Relaxed crystal structures

CdSe2O5 (C2/c), relaxed in PBE:
{"group": "C2/c", "cell": {"a": 8.278, "b": 11.455, "c": 6.279, "beta": 117.67}, "sites": [["Cd", "4e", 0, 0.0866, 0.25], ["Se", "8f", 0.1552, 0.3601, 0.1369], ["O", "4e", 0, 0.4193, 0.25], ["O", "8f", 0.1549, 0.0656, 0.6666], ["O", "8f", 0.1995, 0.2218, 0.2342]]}

BaSeO3 (P21/m), relaxed in PBE:
{"group": "P2_1/m", "cell": {"a": 4.736, "b": 5.749, "c": 7.168, "beta": 111.02}, "sites": [["Ba", "2e", 0.3587, 0.25, 0.7046], ["Se", "2e", 0.0983, 0.25, 0.1636], ["O", "2e", 0.4265, 0.25, 0.1126], ["O", "4f", 0.1519, 0.0173, 0.3247]]}

Hf(SeO3)2 (P21/c), relaxed in PBE:
{"group": "P2_1/c", "cell": {"a": 5.101, "b": 8.845, "c": 7.312, "beta": 112.77}, "sites": [["Hf", "2a", 0, 0, 0], ["Se", "4e", 0.6593, 0.1396, 0.322], ["O", "4e", 0.8998, 0.0554, 0.2433], ["O", "4e", 0.3546, 0.1434, 0.1099], ["O", "4e", 0.7547, 0.3268, 0.3273]]}

Hf(SeO3)2 (P-3), relaxed in PBE:
{"group": "P-3", "cell": {"a": 5.37, "c": 6.907}, "sites": [["Hf", "1a", 0, 0, 0], ["Se", "2d", "1/3", "2/3", 0.2804], ["O", "6g", 0.2619, 0.3486, 0.1761]]}

SrSeO3 (P213), relaxed in PBE:
{"group": "P2_13", "cell": {"a": 7.033}, "sites": [["Sr", "4a", 0.0723, 0.0723, 0.0723], ["Se", "4a", 0.4042, 0.4042, 0.4042], ["O", "12b", 0.293, 0.6009, 0.502]]}

MgSeO3 (P213), relaxed in PBE:
{"group": "P2_13", "cell": {"a": 6.293}, "sites": [["Mg", "4a", 0.083, 0.083, 0.083], ["Se", "4a", 0.3965, 0.3965, 0.3965], ["O", "12b", 0.2742, 0.6246, 0.497]]}

BaSeO3 (P213), relaxed in PBE:
{"group": "P2_13", "cell": {"a": 7.372}, "sites": [["Ba", "4a", 0.0682, 0.0682, 0.0682], ["Se", "4a", 0.4102, 0.4102, 0.4102], ["O", "12b", 0.3024, 0.5946, 0.507]]}

CaSeO4 (I41/a), relaxed in PBE:
{"group": "I4_1/a", "origin": 2, "cell": {"a": 5.108, "c": 11.895}, "sites": [["Ca", "4b", 0, 0.25, 0.625], ["Se", "4a", 0, 0.25, 0.125], ["O", "16f", 0.1324, 0.0078, 0.2004]]}
